Relaxed surfaces of NiIn (P6/mmm)

Miller indices refer to the conventional cell with roughly a = 5.2 Å, c = 4.3 Å. A slab's termination, or an adsorbate's site, needn't be the most stable one. Unless it was free, the lattice is the bulk crystal's, which may come from another functional.

A (0001) slab with H added as an adsorbate (HIn6Ni6), relaxed in RPBE with the first 6 atoms held:
13
Lattice="5.335 0 0 -2.6675 4.6203 0 0 0 20.9935" pbc="T T F"
In 2.668 1.54 5.853
In 0 3.08 5.853
In 0 0 8.138
Ni 2.668 0 8.138
Ni -1.334 2.31 8.138
Ni 1.334 2.31 8.138
In 2.668 1.54 10.336
In 0 3.08 10.36
Ni -1.324 2.315 12.534
Ni 1.324 2.315 12.534
Ni 0 4.61 12.534
In 0 0 12.843
H 2.668 1.54 13.259
